Relaxed crystal structures

Na2SeS4 (Pnma), relaxed in r2SCAN:
{"group": "Pnma", "cell": {"a": 8.038, "b": 14.815, "c": 5.742}, "sites": [["Na", "4a", 0, 0, 0], ["Na", "4c", 0.5424, 0.25, 0.3003], ["Se", "4c", 0.5091, 0.25, 0.8056], ["S", "8d", 0.2813, 0.1066, 0.1736], ["S", "8d", 0.3424, 0.1284, 0.83]]}

K2SeS4 (P41212), relaxed in r2SCAN:
{"group": "P4_12_12", "cell": {"a": 6.282, "c": 21.657}, "sites": [["K", "8b", 0.0075, 0.1528, 0.1538], ["Se", "4a", 0.1564, 0.1564, 0], ["S", "8b", 0.0064, 0.3439, 0.6247], ["S", "8b", 0.0045, 0.6219, 0.219]]}

K2SeS4 (Pnma), relaxed in r2SCAN:
{"group": "Pnma", "cell": {"a": 9.049, "b": 16.201, "c": 5.702}, "sites": [["K", "4a", 0, 0, 0], ["K", "4c", 0.5889, 0.25, 0.178], ["Se", "4c", 0.4085, 0.25, 0.6873], ["S", "8d", 0.2964, 0.1068, 0.1159], ["S", "8d", 0.2797, 0.1353, 0.7675]]}

K2SeS4 (C2/c), relaxed in r2SCAN:
{"group": "C2/c", "cell": {"a": 9.072, "b": 8.751, "c": 11.156, "beta": 107.56}, "sites": [["K", "8f", 0.0185, 0.2402, 0.0574], ["Se", "4e", 0, 0.8278, 0.25], ["S", "8f", 0.2615, 0.9989, 0.5126], ["S", "8f", 0.2061, 0.9821, 0.3203]]}

K2SiS4 (P-1), relaxed in r2SCAN:
{"group": "P-1", "cell": {"a": 8.348, "b": 8.34, "c": 6.954, "alpha": 60.99, "beta": 101.78, "gamma": 98.62}, "sites": [["K", "2i", 0.0195, 0.7274, 0.5975], ["K", "2i", 0.5341, 0.2186, 0.6159], ["Si", "2i", 0.1844, 0.1914, 0.9808], ["S", "2i", 0.2809, 0.4158, 0.7229], ["S", "2i", 0.2582, 0.0993, 0.3153], ["S", "2i", 0.9249, 0.2575, 0.8871], ["S", "2i", 0.2002, 0.976, 0.8896]]}

K2SiS4 (C2/m), relaxed in r2SCAN:
{"group": "C2/m", "cell": {"a": 13.754, "b": 7.022, "c": 9.206, "beta": 122.37}, "sites": [["K", "4i", 0.0903, 0, 0.3524], ["K", "4i", 0.3411, 0, 0.2064], ["Si", "4i", 0.3393, 0, 0.7862], ["S", "4i", 0.1767, 0, 0.7472], ["S", "4i", 0.3748, 0, 0.596], ["S", "8j", 0.0876, 0.2548, 0.0415]]}

K2SiS4 (P-1), relaxed in r2SCAN:
{"group": "P-1", "cell": {"a": 7.005, "b": 7.603, "c": 8.612, "alpha": 68.92, "beta": 69.05, "gamma": 64.72}, "sites": [["K", "2i", 0.0959, 0.1712, 0.1445], ["K", "2i", 0.3367, 0.5212, 0.2918], ["Si", "2i", 0.3266, 0.1071, 0.712], ["S", "2i", 0.1545, 0.3926, 0.7505], ["S", "2i", 0.1714, 0.1104, 0.5295], ["S", "2i", 0.3692, 0.8459, 0.4476], ["S", "2i", 0.3695, 0.8462, 0.9028]]}

K2SiS4 (C2), relaxed in r2SCAN:
{"group": "C2", "cell": {"a": 13.074, "b": 7.034, "c": 9.672, "beta": 118.93}, "sites": [["K", "4c", 0.095, 0.4797, 0.3875], ["K", "4c", 0.3316, 0.515, 0.1935], ["Si", "4c", 0.1499, 0.007, 0.2286], ["S", "4c", 0.0911, 0.2396, 0.0544], ["S", "4c", 0.0192, 0.7842, 0.1173], ["S", "4c", 0.3116, 0.9744, 0.2417], ["S", "4c", 0.1287, 0.0345, 0.4263]]}

K2SiS4 (C2/c), relaxed in r2SCAN:
{"group": "C2/c", "cell": {"a": 13.075, "b": 7.018, "c": 19.349, "beta": 118.85}, "sites": [["K", "8f", 0.0952, 0.474, 0.4442], ["K", "8f", 0.331, 0.5071, 0.3467], ["Si", "8f", 0.1487, -0.0015, 0.3646], ["S", "8f", 0.0911, 0.2314, 0.2775], ["S", "8f", 0.018, 0.7757, 0.3084], ["S", "8f", 0.311, 0.9641, 0.3723], ["S", "8f", 0.1259, 0.0252, 0.4628]]}
